Relaxed structures from a DFT study of these cases:
- a Si vacancy with added 2 H near the interface of SiO2 on Si(001) (model 3)
- a Si vacancy near the interface of SiO2 on Si(001) (model 3)

They can include metastable forms and reference structures, such as a clean host or a free molecule. Learned potentials proposed many of the starting structures, and made any amorphous part.

A periodic cell (H8O69Si132), relaxed in r2SCAN:
209
Lattice="10.8886 0 0 0 10.8886 0 0.5359 0.1607 30.0152" pbc="T T T"
O 2.78 8.209 0.15
O 8.286 2.717 0.246
Si 4.375 4.111 0.629
Si 1.628 7.112 0.601
Si 3.905 9.329 0.619
Si 1.259 1.309 0.722
Si 9.116 9.114 0.743
Si 7.219 1.57 0.773
Si 9.398 3.79 0.832
Si 7.42 7.394 0.772
Si 2.786 5.418 1.843
Si 5.541 8.224 1.948
Si 2.798 0.048 1.972
Si 8.282 5.533 1.978
Si 0.059 8.215 1.972
Si 5.64 2.775 2.059
Si 8.267 10.855 2.1
Si 10.891 2.63 2.182
Si 4.187 1.402 3.34
Si 1.447 4.105 3.325
Si 4.176 6.777 3.265
Si 6.931 4.176 3.408
Si 9.674 6.808 3.387
Si 1.415 9.584 3.351
Si 6.802 9.583 3.416
Si 9.584 1.283 3.529
Si 2.803 8.165 4.644
Si 2.808 2.756 4.703
Si 0.119 5.449 4.749
Si 5.497 5.48 4.734
Si 8.234 8.185 4.705
Si 5.49 0.057 4.776
Si 8.241 2.753 4.77
Si 0.097 10.86 4.826
Si 1.45 1.396 6.1
Si 6.862 1.415 6.13
Si 4.133 4.122 6.106
Si 9.626 4.094 6.109
Si 1.465 6.836 6.087
Si 6.88 6.829 6.083
Si 4.127 9.53 6.067
Si 9.578 9.518 6.134
Si 8.247 5.461 7.446
Si 5.504 8.182 7.431
Si 2.785 10.899 7.441
Si 10.962 2.731 7.476
Si 5.507 2.783 7.467
Si 2.77 5.475 7.5
Si 10.96 8.16 7.464
Si 8.232 10.924 7.483
Si 4.133 1.405 8.774
Si 6.892 4.121 8.835
Si 4.169 6.834 8.841
Si 9.603 6.8 8.833
Si 1.419 9.547 8.812
Si 6.852 9.537 8.802
Si 9.601 1.395 8.868
Si 1.366 4.108 8.866
Si 5.477 10.925 10.103
Si 2.78 2.751 10.155
Si 8.227 2.768 10.238
Si 5.554 5.486 10.205
Si 2.776 8.195 10.18
Si 8.234 8.176 10.152
Si 10.969 10.898 10.203
Si 10.856 5.426 10.283
Si 6.831 1.341 11.485
Si 1.435 1.411 11.54
Si 4.167 4.094 11.5
Si 1.441 6.778 11.53
Si 9.585 9.512 11.525
Si 4.101 9.649 11.495
Si 6.888 6.877 11.592
Si 9.418 4.148 11.771
Si 5.448 2.657 12.837
Si 5.522 8.346 12.786
Si 8.19 10.878 12.837
Si 10.98 2.773 12.901
Si 2.889 5.481 12.888
Si 10.923 8.093 12.854
Si 2.787 0.07 12.951
Si 7.993 5.608 13.279
H 6.35 3.544 13.627
Si 9.601 1.32 14.117
Si 4.302 6.949 14.15
Si 1.411 9.443 14.131
Si 1.567 4.067 14.229
Si 6.896 9.545 14.282
Si 4.218 1.36 14.37
Si 9.674 6.817 14.411
H 7.552 3.559 15.32
Si 6.064 5.84 15.289
Si 10.925 10.783 15.426
Si 2.844 8.213 15.499
Si 11.161 5.394 15.642
Si 3.127 2.979 15.679
Si 8.321 8.259 15.68
Si 5.642 10.928 15.733
Si 8.553 2.567 15.783
O 1.137 0.922 16.084
Si 4.495 4.628 16.55
Si 10.276 3.652 16.926
Si 1.957 6.53 16.859
Si 4.04 9.634 16.885
Si 9.506 9.747 16.967
Si 7.368 1.068 17.098
O 2.515 2.61 17.211
O 3.325 5.652 17.167
Si 6.96 7.099 17.2
Si 0.994 2.019 17.271
O 8.417 10.801 17.622
H 3.14 10.533 17.661
O 5.307 4.013 17.817
O 10.233 8.919 18.179
H 9.929 4.01 18.314
O 1.263 7.041 18.256
Si 5.415 8.491 18.341
O 6.841 1.925 18.39
O 0.507 1.196 18.582
Si 6.404 3.425 18.831
O 7.685 4.427 18.927
O 9.655 6.42 18.936
Si 10.789 7.593 18.942
Si 8.072 6.013 19.099
O 6.038 9.782 19.179
O 4.802 7.493 19.502
Si 10.991 1.194 20.146
O 5.706 3.308 20.269
O 9.388 1.093 20.442
O 11.175 8.068 20.441
O 4.773 0.838 20.625
Si 5.696 10.404 20.643
O 0.638 2.581 20.748
O 7.761 6.349 20.677
O 0.767 10.733 20.77
O 3.219 2.882 21.032
Si 4.731 2.372 21.149
Si 4.589 7.683 21.104
O 7.088 10.833 21.32
O 1.623 4.95 21.408
Si 10.999 9.378 21.378
O 3.076 7.249 21.473
O 4.903 9.24 21.462
Si 8.65 0.171 21.569
Si 1.775 3.329 21.608
O 9.404 9.624 21.568
O 5.57 6.738 21.964
Si 7.057 6.137 22.131
Si 2.379 6.058 22.315
O 7.013 4.576 22.585
O 5.29 2.514 22.665
O 0.8 9.127 22.807
O 8.808 0.865 23.014
O 1.52 2.854 23.126
O 3.53 5.227 23.098
O 7.775 6.967 23.326
O 1.409 6.671 23.447
Si 6.255 3.488 23.53
H 1.986 3.274 23.857
Si 0.704 8.023 23.978
O 7.281 2.544 24.344
O 10.072 7.671 24.305
Si 8.14 1.176 24.446
O 5.374 4.295 24.629
Si 3.973 5.092 24.638
Si 8.601 7.197 24.698
O 7.209 10.802 24.907
O 2.779 4.218 25.32
O 4.12 6.547 25.313
O 1.394 8.598 25.303
O 9.361 1.421 25.477
O 8.671 5.79 25.517
O 7.978 8.366 25.645
O 5.459 8.823 25.713
Si 6.904 9.554 25.907
H 2.855 10.579 25.897
O 0.771 2.704 26.145
Si 4.581 7.643 26.415
Si 2.171 9.411 26.46
Si 10.173 2.222 26.613
Si 2.05 3.572 26.612
O 9.351 3.582 26.965
Si 8.962 5.161 26.983
O 3.279 8.363 27.06
O 3.123 2.606 27.33
O 5.295 4.146 27.415
O 6.936 10.175 27.414
O 5.443 6.827 27.529
O 1.642 4.772 27.608
O 1.116 9.924 27.582
O 5.378 1.436 27.727
O 10.189 6.008 27.653
O 10.368 1.168 27.838
O 7.619 5.324 27.863
Si 4.574 2.809 28.007
Si 6.032 5.43 28.108
Si 6.148 0.217 28.482
Si 0.567 5.523 28.55
Si 11.029 10.759 28.569
O 9.908 9.751 29.183
O 1.347 6.734 29.286
O 5.083 10.183 29.289
H 7.664 7.315 29.355
O 7.197 0.915 29.487
O 4.412 3.1 29.594
O 10.872 4.461 29.613
O 5.745 5.351 29.709
H 2.321 2.429 29.761
O 0.948 0.358 29.877

A periodic cell (H8O69Si132, net moment 2 μB), relaxed in r2SCAN:
209
Lattice="10.8886 0 0 0 10.8886 0 0.5359 0.1607 30.0152" pbc="T T T"
O 2.815 8.186 0.141
O 8.325 2.699 0.233
Si 4.395 4.106 0.629
Si 1.658 7.096 0.595
Si 3.935 9.309 0.614
Si 1.288 1.279 0.71
Si 9.138 9.094 0.73
Si 7.25 1.56 0.76
Si 9.44 3.768 0.817
Si 7.453 7.371 0.753
Si 2.817 5.407 1.842
Si 5.579 8.202 1.93
Si 2.835 0.027 1.959
Si 5.676 2.765 2.042
Si 8.327 5.512 1.95
Si 0.09 8.201 1.955
Si 8.299 10.838 2.083
Si 0.049 2.615 2.167
Si 4.232 1.377 3.317
Si 1.492 4.08 3.316
Si 4.224 6.756 3.252
Si 1.458 9.558 3.332
Si 6.988 4.154 3.381
Si 9.717 6.78 3.363
Si 6.844 9.556 3.398
Si 9.634 1.256 3.504
Si 2.852 8.144 4.624
Si 2.86 2.727 4.682
Si 8.294 2.727 4.742
Si 0.163 5.424 4.728
Si 5.562 5.455 4.704
Si 8.282 8.155 4.678
Si 5.534 0.031 4.754
Si 0.148 10.835 4.802
Si 1.508 1.361 6.078
Si 6.92 1.382 6.097
Si 4.215 4.084 6.062
Si 9.681 4.061 6.085
Si 1.521 6.806 6.056
Si 6.933 6.804 6.065
Si 4.175 9.507 6.051
Si 9.635 9.481 6.098
Si 0.139 2.698 7.447
Si 5.567 2.737 7.441
Si 2.865 5.445 7.432
Si 8.301 5.428 7.416
Si 0.132 8.132 7.431
Si 5.556 8.162 7.413
Si 2.84 10.871 7.433
Si 8.29 10.884 7.435
Si 9.66 1.339 8.816
Si 4.205 1.363 8.771
Si 1.504 4.066 8.782
Si 6.947 4.081 8.8
Si 4.218 6.805 8.812
Si 9.668 6.765 8.788
Si 1.475 9.509 8.797
Si 6.912 9.521 8.773
Si 2.866 2.715 10.148
Si 11.033 5.404 10.145
Si 8.282 8.137 10.102
Si 5.546 10.892 10.115
Si 8.295 2.711 10.169
Si 5.595 5.442 10.16
Si 2.838 8.166 10.173
Si 11.018 10.857 10.178
Si 1.526 1.341 11.511
Si 6.893 1.344 11.494
Si 4.237 4.082 11.518
Si 9.678 4.062 11.532
Si 1.498 6.749 11.521
Si 6.95 6.804 11.523
Si 9.621 9.463 11.486
Si 4.192 9.577 11.512
Si 5.494 2.641 12.846
Si 8.359 5.478 12.849
Si 10.942 8.051 12.838
Si 5.581 8.224 12.814
Si 8.218 10.816 12.799
Si 11.072 2.698 12.854
Si 2.918 5.443 12.904
Si 2.848 10.901 12.947
Si 9.631 1.269 14.042
Si 1.413 9.415 14.122
Si 1.569 4.045 14.232
Si 4.249 6.939 14.213
Si 9.639 6.75 14.345
Si 6.894 9.517 14.262
Si 4.219 1.385 14.369
H 7.551 3.486 14.908
H 6.726 5.204 15.013
Si 10.896 10.738 15.389
Si 2.782 8.188 15.541
Si 8.483 2.552 15.587
Si 11.102 5.372 15.603
Si 3.085 2.97 15.734
Si 8.27 8.188 15.651
Si 5.595 10.897 15.688
Si 5.706 5.975 15.773
O 1.078 0.881 16.084
Si 10.154 3.624 16.823
Si 4.243 4.628 16.866
Si 1.792 6.543 16.908
Si 3.986 9.652 16.893
Si 9.426 9.739 16.916
Si 7.292 1.107 16.971
Si 0.876 1.995 17.244
O 2.4 2.575 17.231
Si 6.913 7.254 17.346
O 3.008 5.573 17.427
O 8.344 10.842 17.494
H 3.082 10.606 17.595
O 5.027 3.97 18.131
H 9.732 3.992 18.188
O 1.095 7.166 18.243
O 10.039 8.975 18.231
O 6.791 1.99 18.253
Si 5.367 8.625 18.431
O 0.361 1.194 18.556
Si 6.329 3.404 18.89
O 7.551 4.481 18.894
O 9.562 6.432 18.96
Si 10.635 7.658 18.973
Si 7.98 6.043 19.145
O 5.941 9.919 19.278
O 4.765 7.585 19.564
Si 10.942 1.235 20.14
O 5.865 3.136 20.401
O 9.348 1.186 20.497
O 11.04 8.117 20.471
O 0.686 2.61 20.674
O 7.722 6.33 20.736
O 4.639 0.828 20.832
Si 5.639 10.454 20.779
O 0.707 10.77 20.764
O 3.269 3.025 21.005
Si 4.569 7.706 21.173
Si 4.719 2.388 21.256
O 1.583 4.993 21.414
Si 10.929 9.435 21.405
O 7.039 10.943 21.397
O 3.044 7.294 21.516
Si 8.607 0.273 21.629
Si 1.789 3.373 21.567
O 4.938 9.234 21.596
O 9.346 9.72 21.641
O 5.525 6.705 21.999
Si 7.02 6.128 22.187
Si 2.337 6.091 22.335
O 7 4.571 22.654
O 5.2 2.57 22.792
O 0.775 9.17 22.809
O 8.776 0.982 23.065
O 1.54 2.837 23.067
O 3.484 5.256 23.118
O 7.735 6.983 23.363
O 1.355 6.701 23.457
Si 6.216 3.524 23.621
H 1.998 3.243 23.811
Si 0.675 8.067 23.982
O 10.037 7.739 24.303
Si 8.097 1.21 24.506
O 7.215 2.568 24.456
O 5.358 4.395 24.685
Si 3.924 5.128 24.658
Si 8.589 7.218 24.717
O 7.187 10.799 24.903
O 2.758 4.197 25.305
O 4.023 6.582 25.342
O 1.382 8.629 25.302
O 9.312 1.422 25.549
O 8.709 5.806 25.521
O 7.955 8.364 25.678
O 5.438 8.826 25.712
Si 6.882 9.557 25.911
H 2.846 10.613 25.873
O 0.754 2.687 26.15
Si 4.543 7.665 26.428
Si 2.162 9.453 26.451
Si 2.033 3.563 26.604
Si 10.158 2.232 26.653
O 9.357 3.607 26.991
Si 8.964 5.184 26.995
O 3.263 8.416 27.079
O 3.111 2.61 27.335
O 5.281 4.149 27.42
O 6.927 10.185 27.41
O 5.406 6.832 27.53
O 1.628 4.786 27.569
O 1.109 9.974 27.566
O 5.368 1.441 27.732
O 10.177 6.029 27.693
O 7.599 5.349 27.837
O 10.364 1.199 27.892
Si 4.562 2.813 28.012
Si 6.015 5.439 28.1
Si 6.149 0.226 28.482
Si 0.577 5.524 28.546
Si 11.023 10.768 28.582
O 9.911 9.736 29.168
O 1.376 6.721 29.28
H 7.699 7.298 29.335
O 5.097 10.181 29.288
O 7.212 0.92 29.473
O 4.407 3.102 29.599
O 10.917 4.435 29.599
H 2.339 2.365 29.714
O 5.753 5.353 29.705
O 0.94 0.323 29.909

A periodic cell (H8O69Si132, charge -2), relaxed in r2SCAN:
209
Lattice="10.8886 0 0 0 10.8886 0 0.5359 0.1607 30.0152" pbc="T T T"
O 2.807 8.185 0.135
O 8.318 2.696 0.228
Si 4.388 4.11 0.637
Si 1.651 7.097 0.605
Si 3.926 9.308 0.622
Si 1.283 1.283 0.719
Si 9.133 9.1 0.737
Si 7.241 1.562 0.768
Si 9.43 3.768 0.823
Si 7.447 7.378 0.758
Si 2.808 5.407 1.851
Si 5.571 8.202 1.938
Si 2.827 0.026 1.966
Si 5.667 2.767 2.047
Si 8.32 5.515 1.951
Si 0.083 8.203 1.963
Si 8.288 10.84 2.091
Si 10.924 2.612 2.173
Si 4.224 1.377 3.327
Si 1.482 4.077 3.325
Si 4.216 6.755 3.263
Si 1.451 9.558 3.343
Si 6.982 4.158 3.384
Si 9.709 6.78 3.372
Si 6.835 9.556 3.409
Si 9.622 1.258 3.517
Si 2.842 8.141 4.637
Si 2.851 2.725 4.694
Si 0.153 5.422 4.74
Si 5.557 5.453 4.715
Si 8.272 8.153 4.692
Si 5.525 0.03 4.766
Si 8.278 2.73 4.753
Si 0.136 10.833 4.814
Si 1.494 1.361 6.09
Si 6.908 1.385 6.11
Si 4.209 4.081 6.074
Si 9.664 4.062 6.099
Si 1.512 6.802 6.074
Si 6.923 6.802 6.081
Si 4.166 9.504 6.064
Si 9.624 9.481 6.115
Si 2.859 5.44 7.449
Si 8.288 5.426 7.441
Si 5.548 8.162 7.431
Si 2.826 10.867 7.443
Si 5.556 2.736 7.46
Si 11.01 2.697 7.459
Si 11.004 8.124 7.451
Si 8.277 10.885 7.451
Si 9.644 1.341 8.838
Si 4.187 1.357 8.784
Si 1.479 4.07 8.791
Si 6.935 4.076 8.828
Si 4.22 6.796 8.832
Si 9.654 6.765 8.819
Si 1.463 9.504 8.81
Si 6.91 9.514 8.792
Si 2.825 2.706 10.148
Si 8.249 8.117 10.142
Si 5.54 10.887 10.125
Si 8.297 2.721 10.204
Si 5.599 5.448 10.197
Si 11.003 5.381 10.174
Si 2.829 8.157 10.184
Si 11.001 10.847 10.193
Si 1.496 1.335 11.533
Si 6.875 1.341 11.5
Si 4.2 4.06 11.495
Si 1.478 6.745 11.526
Si 9.605 9.459 11.505
Si 4.191 9.563 11.521
Si 9.629 4.105 11.598
Si 7.011 6.734 11.6
Si 5.599 8.198 12.802
Si 8.228 10.843 12.817
Si 5.519 2.699 12.867
Si 11.019 2.683 12.872
Si 2.903 5.43 12.897
Si 10.919 8.032 12.854
Si 2.847 10.899 12.952
Si 8.165 5.241 13.072
H 6.485 3.715 13.458
Si 9.539 1.339 14.136
Si 1.4 9.409 14.111
Si 1.543 4.038 14.226
Si 4.248 6.93 14.203
Si 6.886 9.52 14.25
Si 9.601 6.686 14.293
Si 4.233 1.392 14.354
H 6.743 5.202 15.007
Si 8.259 2.8 15.442
Si 10.875 10.75 15.355
Si 2.781 8.182 15.53
Si 11.069 5.349 15.609
Si 8.285 8.179 15.614
Si 3.079 2.967 15.712
Si 5.643 10.944 15.681
Si 5.702 5.956 15.764
O 1.077 0.86 16.076
Si 10.073 3.551 16.747
Si 4.015 9.668 16.847
Si 7.41 1.197 16.895
Si 4.235 4.619 16.855
Si 1.783 6.519 16.884
Si 9.423 9.743 16.886
Si 0.853 2.008 17.2
O 2.391 2.568 17.209
Si 6.917 7.26 17.312
O 2.998 5.557 17.435
O 8.359 10.849 17.482
H 3.11 10.597 17.582
O 5.024 3.948 18.122
H 9.723 3.948 18.132
O 6.847 1.985 18.244
O 1.102 7.161 18.233
O 10.034 8.973 18.217
Si 5.376 8.627 18.391
O 0.38 1.203 18.546
Si 6.346 3.389 18.849
O 7.543 4.493 18.913
Si 10.636 7.655 18.937
O 9.566 6.428 18.96
Si 7.976 6.055 19.111
O 5.95 9.904 19.28
O 4.759 7.595 19.546
Si 10.935 1.236 20.108
O 5.871 3.119 20.373
O 9.341 1.185 20.484
O 11.038 8.111 20.451
O 0.667 2.601 20.693
O 7.726 6.355 20.721
O 4.628 0.817 20.831
Si 5.636 10.448 20.761
O 0.693 10.773 20.756
O 3.266 3.021 20.991
Si 4.57 7.711 21.145
Si 4.722 2.385 21.218
O 1.582 4.988 21.407
Si 10.916 9.431 21.369
O 7.026 10.948 21.406
O 3.045 7.296 21.51
Si 8.599 0.269 21.602
Si 1.787 3.365 21.55
O 4.936 9.232 21.596
O 9.333 9.713 21.623
O 5.517 6.705 21.987
Si 7.018 6.139 22.154
Si 2.334 6.092 22.314
O 7.002 4.583 22.638
O 5.194 2.579 22.765
O 0.754 9.17 22.788
O 8.78 0.968 23.051
O 1.555 2.846 23.066
O 3.476 5.259 23.111
O 1.35 6.701 23.441
O 7.723 6.985 23.356
Si 6.213 3.529 23.587
H 2.029 3.264 23.791
Si 0.667 8.069 23.955
O 10.034 7.735 24.303
O 7.212 2.57 24.426
Si 8.096 1.214 24.48
Si 3.929 5.131 24.643
O 5.358 4.39 24.668
Si 8.579 7.22 24.702
O 7.185 10.809 24.904
O 2.762 4.212 25.31
O 4.036 6.586 25.328
O 1.38 8.634 25.276
O 9.309 1.435 25.53
O 8.7 5.813 25.518
O 7.949 8.37 25.669
O 5.434 8.836 25.717
Si 6.881 9.565 25.909
H 2.841 10.611 25.874
O 0.752 2.697 26.147
Si 4.541 7.667 26.422
Si 2.15 9.447 26.437
Si 10.153 2.237 26.64
Si 2.033 3.572 26.601
O 9.351 3.611 26.98
Si 8.959 5.189 26.99
O 3.251 8.409 27.064
O 3.11 2.614 27.328
O 5.282 4.148 27.413
O 6.925 10.19 27.409
O 5.4 6.831 27.524
O 1.09 9.965 27.548
O 1.625 4.789 27.572
O 5.361 1.439 27.732
O 10.176 6.029 27.685
O 7.594 5.353 27.832
O 10.357 1.196 27.872
Si 4.559 2.815 28.011
Si 6.011 5.44 28.1
Si 6.143 0.225 28.487
Si 0.57 5.522 28.552
Si 11.019 10.769 28.575
O 9.908 9.744 29.169
O 1.368 6.72 29.284
H 7.693 7.311 29.337
O 5.091 10.175 29.285
O 7.205 0.924 29.471
O 4.404 3.11 29.593
O 10.902 4.428 29.59
H 2.338 2.379 29.733
O 5.746 5.354 29.7
O 0.954 0.335 29.88

A periodic cell (H8O69Si132, charge -2), relaxed in r2SCAN:
209
Lattice="10.8886 0 0 0 10.8886 0 0.5359 0.1607 30.0152" pbc="T T T"
O 2.812 8.186 0.132
O 8.327 2.694 0.228
Si 4.392 4.115 0.643
Si 1.656 7.1 0.606
Si 3.935 9.308 0.616
Si 1.286 1.293 0.724
Si 9.139 9.1 0.739
Si 7.249 1.563 0.772
Si 9.437 3.768 0.824
Si 7.452 7.378 0.759
Si 2.809 5.409 1.854
Si 8.33 5.517 1.947
Si 5.574 8.203 1.938
Si 2.834 0.029 1.956
Si 5.676 2.771 2.048
Si 0.088 8.205 1.964
Si 8.294 10.84 2.094
Si 0.039 2.616 2.181
Si 4.228 1.379 3.322
Si 1.484 4.081 3.331
Si 4.22 6.756 3.264
Si 1.46 9.561 3.337
Si 6.994 4.158 3.385
Si 9.712 6.783 3.372
Si 6.838 9.556 3.41
Si 9.627 1.256 3.521
Si 2.844 8.141 4.635
Si 2.855 2.724 4.692
Si 0.151 5.423 4.743
Si 5.562 5.45 4.71
Si 8.274 8.151 4.691
Si 5.523 0.03 4.763
Si 8.283 2.727 4.757
Si 0.146 10.83 4.81
Si 1.499 1.359 6.09
Si 6.904 1.382 6.107
Si 4.214 4.082 6.067
Si 9.667 4.06 6.104
Si 1.512 6.804 6.071
Si 6.926 6.797 6.08
Si 4.167 9.501 6.063
Si 9.634 9.477 6.108
Si 2.861 5.439 7.436
Si 8.288 5.422 7.445
Si 5.546 8.153 7.424
Si 2.827 10.864 7.445
Si 8.282 10.884 7.436
Si 5.555 2.737 7.459
Si 11.018 2.694 7.459
Si 11.002 8.118 7.453
Si 4.192 1.352 8.784
Si 9.628 1.352 8.83
Si 1.491 4.072 8.784
Si 6.927 4.079 8.836
Si 9.662 6.75 8.827
Si 4.209 6.794 8.828
Si 1.455 9.505 8.812
Si 6.928 9.496 8.771
Si 2.831 2.71 10.145
Si 8.244 8.095 10.143
Si 5.57 10.873 10.093
Si 8.298 2.737 10.214
Si 5.583 5.448 10.203
Si 11.008 5.357 10.18
Si 2.818 8.15 10.182
Si 10.966 10.844 10.178
Si 6.888 1.325 11.485
Si 1.44 1.359 11.489
Si 4.2 4.059 11.517
Si 1.479 6.724 11.532
Si 9.592 9.436 11.507
Si 4.218 9.557 11.475
Si 9.596 4.144 11.628
Si 6.977 6.745 11.611
Si 5.5 2.637 12.85
Si 5.567 8.194 12.826
Si 8.206 10.812 12.827
Si 2.838 10.912 12.814
Si 11.011 2.724 12.881
Si 2.914 5.44 12.93
Si 10.899 7.999 12.856
Si 8.098 5.289 13.121
H 6.448 3.535 13.606
Si 1.533 9.351 13.962
Si 9.667 1.203 14.093
Si 4.104 1.385 14.272
Si 1.528 4.051 14.259
Si 9.529 6.733 14.342
Si 4.348 6.838 14.268
Si 6.854 9.528 14.279
Si 11.107 10.648 15.259
Si 2.798 8.127 15.453
Si 10.971 5.312 15.613
Si 5.969 5.736 15.59
Si 5.436 10.891 15.609
Si 3.136 3.041 15.718
Si 8.244 8.258 15.699
H 5.918 3.042 15.896
O 1.147 0.843 16.078
Si 8.777 1.756 16.182
Si 6.528 1.86 16.562
Si 4.272 4.809 16.806
Si 1.694 6.555 16.82
Si 9.605 9.791 16.796
Si 10.194 3.502 16.94
Si 3.913 9.604 16.872
O 8.974 0.388 17.171
O 2.533 2.528 17.214
Si 1.013 1.951 17.254
O 2.935 5.635 17.342
Si 6.836 7.217 17.264
H 2.986 10.515 17.597
O 6.461 2.166 18.192
O 4.912 4.301 18.239
O 1.048 7.237 18.163
O 10.027 9.077 18.229
H 9.876 3.884 18.338
Si 5.351 8.602 18.377
O 0.603 1.159 18.618
Si 6.187 3.592 18.904
O 7.521 4.535 18.925
O 9.532 6.503 18.936
Si 10.609 7.725 18.92
Si 7.941 6.116 19.099
O 5.926 9.912 19.23
O 4.738 7.601 19.56
Si 11.002 1.217 20.142
O 9.389 1.129 20.426
O 5.78 3.272 20.432
O 11.049 8.143 20.434
O 0.628 2.617 20.749
O 7.716 6.394 20.722
Si 5.652 10.465 20.717
O 4.686 0.865 20.803
O 0.746 10.78 20.849
O 3.218 2.967 21.095
Si 4.568 7.739 21.156
Si 4.711 2.412 21.264
O 7.066 10.923 21.338
O 1.596 5.002 21.422
Si 10.948 9.424 21.409
O 3.049 7.317 21.546
Si 8.629 0.261 21.575
Si 1.746 3.379 21.612
O 4.936 9.271 21.572
O 9.368 9.712 21.671
O 5.522 6.747 22.008
Si 7.02 6.168 22.16
Si 2.362 6.092 22.338
O 7.005 4.611 22.648
O 5.228 2.568 22.8
O 0.785 9.119 22.816
O 8.77 1.011 23.004
O 1.463 2.913 23.135
O 3.512 5.248 23.113
O 7.734 7.005 23.363
O 1.391 6.668 23.494
Si 6.239 3.545 23.604
H 1.963 3.315 23.853
Si 0.69 8.031 23.993
O 10.057 7.686 24.32
O 7.252 2.597 24.439
Si 8.123 1.231 24.457
O 5.381 4.397 24.69
Si 3.953 5.136 24.652
Si 8.586 7.218 24.714
O 7.217 10.823 24.886
O 2.782 4.224 25.322
O 4.057 6.597 25.325
O 1.38 8.611 25.319
O 9.355 1.434 25.49
O 8.671 5.811 25.533
O 7.983 8.391 25.668
O 5.465 8.843 25.705
Si 6.908 9.582 25.897
H 2.84 10.605 25.863
O 0.773 2.705 26.152
Si 4.574 7.675 26.417
Si 2.169 9.443 26.454
Si 10.172 2.232 26.624
Si 2.051 3.579 26.611
O 9.357 3.598 26.966
Si 8.962 5.175 26.995
O 3.29 8.42 27.069
O 3.123 2.615 27.334
O 5.289 4.154 27.422
O 6.942 10.209 27.396
O 5.438 6.836 27.513
O 1.644 4.794 27.583
O 1.124 9.966 27.575
O 5.372 1.444 27.739
O 10.186 6.016 27.677
O 10.364 1.182 27.85
O 7.611 5.328 27.862
Si 4.571 2.818 28.02
Si 6.025 5.441 28.109
Si 6.156 0.227 28.486
Si 0.578 5.522 28.555
Si 11.027 10.77 28.578
O 9.917 9.742 29.169
O 1.366 6.725 29.287
H 7.694 7.314 29.338
O 5.108 10.167 29.278
O 7.216 0.921 29.476
O 4.413 3.112 29.602
O 10.909 4.425 29.591
H 2.34 2.39 29.738
O 5.741 5.366 29.706
O 0.941 0.355 29.889
